Relaxed structures: P4/mmm MnAl(001) on I41/amd Sn(110)

8 cells of MnAl(001) on 5 of Sn(110), with [1-10] along [1-10]; the film is strained by +4.6% and +0.9% in the plane and −3.0% along its normal. The learned potential PET-MAD placed the film on the substrate, for up to three pairs of terminations. DFT then relaxed up to 6 Å on each side of the interface, with the rest of the substrate held and the rest of the film rigid, and the same atoms of each slab alone.

The interface (32 Al, 32 Mn and 30 Sn atoms), relaxed in r2SCAN+rVV10:
94
Lattice="0 8.254 0 -7.9632 4.127 0 0 0 38.4" pbc="T T F"
Sn -6.366 4.132 7.004
Sn -3.181 4.132 7.004
Sn -7.958 8.259 7.004
Sn -4.773 8.259 7.004
Sn -1.588 8.259 7.004
Sn -2.378 2.068 8.991
Sn -7.156 6.195 8.991
Sn -3.97 6.195 8.991
Sn -0.785 6.195 8.991
Sn -5.563 10.322 8.991
Sn -7.953 4.132 11.125
Sn -4.768 4.132 11.125
Sn -1.582 4.132 11.125
Sn -6.36 8.259 11.125
Sn -3.175 8.259 11.125
Sn -3.528 2.243 13.117
Sn -5.339 6.212 13.143
Sn -0.482 2.166 13.16
Sn -2.16 6.251 13.202
Sn -7.032 10.407 13.188
Sn -5.077 8.592 14.709
Sn -6.609 4.302 15.328
Sn -3.389 4.39 15.373
Sn -1.849 8.501 15.377
Sn -0.193 4.275 15.485
Sn -2.641 2.352 17.431
Sn -7.158 6.327 17.451
Sn -2.687 6.383 17.468
Sn -4.925 8.489 17.534
Sn -7.204 10.597 17.487
Mn -6.945 4.353 19.439
Mn -2.912 4.355 19.426
Mn -4.933 6.404 19.396
Mn -4.923 10.563 19.396
Mn -0.94 2.291 19.545
Mn -6.96 8.489 19.456
Mn -2.899 8.493 19.463
Mn -0.959 6.422 19.568
Al -2.952 2.301 21.197
Al -4.927 4.356 21.157
Al -0.955 4.358 21.202
Al -6.905 6.417 21.198
Al -2.96 6.417 21.2
Al -4.929 8.486 21.173
Al -0.941 8.485 21.206
Al -6.903 10.553 21.197
Mn -0.948 2.296 22.898
Mn -6.909 4.359 22.911
Mn -2.95 4.358 22.911
Mn -4.929 6.42 22.906
Mn -0.949 6.421 22.901
Mn -6.916 8.486 22.899
Mn -2.943 8.487 22.902
Mn -4.93 10.55 22.908
Al -2.939 2.296 24.607
Al -4.93 4.359 24.607
Al -0.948 4.359 24.607
Al -6.921 6.423 24.607
Al -2.939 6.423 24.607
Al -4.93 8.486 24.607
Al -0.948 8.486 24.607
Al -6.921 10.55 24.607
Mn -0.948 2.296 26.314
Mn -6.921 4.359 26.314
Mn -2.939 4.359 26.314
Mn -4.93 6.423 26.314
Mn -0.948 6.423 26.314
Mn -6.921 8.486 26.314
Mn -2.939 8.486 26.314
Mn -4.93 10.55 26.314
Al -2.939 2.296 28.021
Al -4.93 4.359 28.021
Al -0.948 4.359 28.021
Al -6.921 6.423 28.021
Al -2.939 6.423 28.021
Al -4.93 8.486 28.021
Al -0.948 8.486 28.021
Al -6.921 10.55 28.021
Mn -0.948 2.296 29.728
Mn -6.921 4.359 29.728
Mn -2.939 4.359 29.728
Mn -4.93 6.423 29.728
Mn -0.948 6.423 29.728
Mn -6.921 8.486 29.728
Mn -2.939 8.486 29.728
Mn -4.93 10.55 29.728
Al -2.939 2.296 31.435
Al -4.93 4.359 31.435
Al -0.948 4.359 31.435
Al -6.921 6.423 31.435
Al -2.939 6.423 31.435
Al -4.93 8.486 31.435
Al -0.948 8.486 31.435
Al -6.921 10.55 31.435

The strained slab of P4/mmm MnAl(001) alone (32 Al and 32 Mn atoms), relaxed in r2SCAN+rVV10:
64
Lattice="0 8.254 0 -7.9632 4.127 0 0 0 25.6" pbc="T T F"
Mn -0.951 2.292 6.811
Mn -6.923 4.355 6.811
Mn -2.942 4.355 6.811
Mn -4.933 6.419 6.811
Mn -0.951 6.419 6.811
Mn -6.923 8.482 6.811
Mn -2.942 8.482 6.811
Mn -4.933 10.546 6.811
Al -2.942 2.292 8.535
Al -4.933 4.355 8.535
Al -0.951 4.355 8.535
Al -6.923 6.419 8.535
Al -2.942 6.419 8.535
Al -4.933 8.482 8.535
Al -0.951 8.482 8.535
Al -6.923 10.546 8.535
Mn -0.951 2.292 10.245
Mn -6.923 4.355 10.245
Mn -2.942 4.355 10.245
Mn -4.933 6.419 10.245
Mn -0.951 6.419 10.245
Mn -6.923 8.482 10.245
Mn -2.942 8.482 10.245
Mn -4.933 10.546 10.245
Al -2.942 2.292 11.946
Al -4.933 4.355 11.946
Al -0.951 4.355 11.946
Al -6.923 6.419 11.946
Al -2.942 6.419 11.946
Al -4.933 8.482 11.946
Al -0.951 8.482 11.946
Al -6.923 10.546 11.946
Mn -0.951 2.292 13.654
Mn -6.923 4.355 13.654
Mn -2.942 4.355 13.654
Mn -4.933 6.419 13.654
Mn -0.951 6.419 13.654
Mn -6.923 8.482 13.654
Mn -2.942 8.482 13.654
Mn -4.933 10.546 13.654
Al -2.942 2.292 15.361
Al -4.933 4.355 15.361
Al -0.951 4.355 15.361
Al -6.923 6.419 15.361
Al -2.942 6.419 15.361
Al -4.933 8.482 15.361
Al -0.951 8.482 15.361
Al -6.923 10.546 15.361
Mn -0.951 2.292 17.068
Mn -6.923 4.355 17.068
Mn -2.942 4.355 17.068
Mn -4.933 6.419 17.068
Mn -0.951 6.419 17.068
Mn -6.923 8.482 17.068
Mn -2.942 8.482 17.068
Mn -4.933 10.546 17.068
Al -2.942 2.292 18.775
Al -4.933 4.355 18.775
Al -0.951 4.355 18.775
Al -6.923 6.419 18.775
Al -2.942 6.419 18.775
Al -4.933 8.482 18.775
Al -0.951 8.482 18.775
Al -6.923 10.546 18.775

The interface (32 Al, 32 Mn and 30 Sn atoms), relaxed in r2SCAN+rVV10:
94
Lattice="0 8.254 0 -7.9632 4.127 0 0 0 38.4" pbc="T T F"
Sn -6.366 4.132 6.866
Sn -3.181 4.132 6.866
Sn -7.958 8.259 6.866
Sn -4.773 8.259 6.866
Sn -1.588 8.259 6.866
Sn -2.378 2.068 8.853
Sn -7.156 6.195 8.853
Sn -3.97 6.195 8.853
Sn -0.785 6.195 8.853
Sn -5.563 10.322 8.853
Sn -7.953 4.132 10.987
Sn -4.768 4.132 10.987
Sn -1.582 4.132 10.987
Sn -6.36 8.259 10.987
Sn -3.175 8.259 10.987
Sn -3.975 2.067 13.017
Sn -0.787 2.063 13.026
Sn -5.534 6.207 13.028
Sn -2.339 6.212 13.02
Sn -7.131 10.336 13.016
Sn -6.408 4.127 15.133
Sn -3.2 4.15 15.132
Sn -7.949 8.306 15.12
Sn -1.606 8.225 15.171
Sn -4.776 8.313 15.165
Sn -7.147 6.237 17.136
Sn -2.352 2.086 17.151
Sn -3.941 6.23 17.179
Sn -0.759 6.181 17.207
Sn -5.517 10.397 17.18
Al -4.243 3.171 19.564
Al -0.256 3.172 19.593
Al -6.221 5.242 19.621
Al -2.231 5.255 19.556
Al -6.229 9.341 19.64
Al -4.223 7.342 19.681
Al -0.245 7.345 19.656
Al -2.253 9.334 19.691
Mn -0.251 1.139 21.312
Mn -2.25 3.193 21.277
Mn -4.219 5.236 21.283
Mn -0.262 5.24 21.292
Mn -6.227 7.289 21.305
Mn -2.235 7.277 21.317
Mn -4.24 9.396 21.317
Mn -6.215 11.43 21.296
Al -4.232 3.186 23.02
Al -0.254 3.184 23.017
Al -6.22 5.24 23.015
Al -2.24 5.237 23.023
Al -4.233 7.307 23.012
Al -0.248 7.31 23.013
Al -6.227 9.366 23.014
Al -2.241 9.371 23.011
Mn -0.251 1.117 24.728
Mn -2.241 3.18 24.728
Mn -4.232 5.244 24.728
Mn -0.251 5.244 24.728
Mn -6.223 7.307 24.728
Mn -2.241 7.307 24.728
Mn -4.232 9.371 24.728
Mn -6.223 11.434 24.728
Al -4.232 3.18 26.435
Al -0.251 3.18 26.435
Al -6.223 5.244 26.435
Al -2.241 5.244 26.435
Al -4.232 7.307 26.435
Al -0.251 7.307 26.435
Al -6.223 9.371 26.435
Al -2.241 9.371 26.435
Mn -0.251 1.117 28.142
Mn -2.241 3.18 28.142
Mn -4.232 5.244 28.142
Mn -0.251 5.244 28.142
Mn -6.223 7.307 28.142
Mn -2.241 7.307 28.142
Mn -4.232 9.371 28.142
Mn -6.223 11.434 28.142
Al -4.232 3.18 29.849
Al -0.251 3.18 29.849
Al -6.223 5.244 29.849
Al -2.241 5.244 29.849
Al -4.232 7.307 29.849
Al -0.251 7.307 29.849
Al -6.223 9.371 29.849
Al -2.241 9.371 29.849
Mn -0.251 1.117 31.556
Mn -2.241 3.18 31.556
Mn -4.232 5.244 31.556
Mn -0.251 5.244 31.556
Mn -6.223 7.307 31.556
Mn -2.241 7.307 31.556
Mn -4.232 9.371 31.556
Mn -6.223 11.434 31.556

The strained slab of P4/mmm MnAl(001) alone (32 Al and 32 Mn atoms), relaxed in r2SCAN+rVV10:
64
Lattice="0 8.254 0 -7.9632 4.127 0 0 0 25.6" pbc="T T F"
Al -4.226 3.18 6.86
Al -0.245 3.18 6.86
Al -6.217 5.244 6.86
Al -2.236 5.244 6.86
Al -4.226 7.307 6.86
Al -0.245 7.307 6.86
Al -6.217 9.37 6.86
Al -2.236 9.371 6.86
Mn -0.245 1.116 8.51
Mn -2.236 3.18 8.51
Mn -4.226 5.243 8.51
Mn -0.245 5.243 8.51
Mn -6.217 7.307 8.51
Mn -2.236 7.307 8.51
Mn -4.226 9.37 8.51
Mn -6.217 11.434 8.51
Al -4.226 3.18 10.225
Al -0.245 3.18 10.225
Al -6.217 5.244 10.225
Al -2.236 5.244 10.225
Al -4.226 7.307 10.225
Al -0.245 7.307 10.225
Al -6.217 9.37 10.225
Al -2.236 9.371 10.225
Mn -0.245 1.117 11.946
Mn -2.236 3.18 11.946
Mn -4.226 5.244 11.946
Mn -0.245 5.244 11.946
Mn -6.217 7.307 11.946
Mn -2.236 7.307 11.946
Mn -4.226 9.37 11.946
Mn -6.217 11.434 11.946
Al -4.226 3.18 13.654
Al -0.245 3.18 13.654
Al -6.217 5.244 13.654
Al -2.236 5.244 13.654
Al -4.226 7.307 13.654
Al -0.245 7.307 13.654
Al -6.217 9.37 13.654
Al -2.236 9.371 13.654
Mn -0.245 1.117 15.361
Mn -2.236 3.18 15.361
Mn -4.226 5.244 15.361
Mn -0.245 5.244 15.361
Mn -6.217 7.307 15.361
Mn -2.236 7.307 15.361
Mn -4.226 9.37 15.361
Mn -6.217 11.434 15.361
Al -4.226 3.18 17.068
Al -0.245 3.18 17.068
Al -6.217 5.244 17.068
Al -2.236 5.244 17.068
Al -4.226 7.307 17.068
Al -0.245 7.307 17.068
Al -6.217 9.37 17.068
Al -2.236 9.371 17.068
Mn -0.245 1.117 18.775
Mn -2.236 3.18 18.775
Mn -4.226 5.244 18.775
Mn -0.245 5.244 18.775
Mn -6.217 7.307 18.775
Mn -2.236 7.307 18.775
Mn -4.226 9.37 18.775
Mn -6.217 11.434 18.775
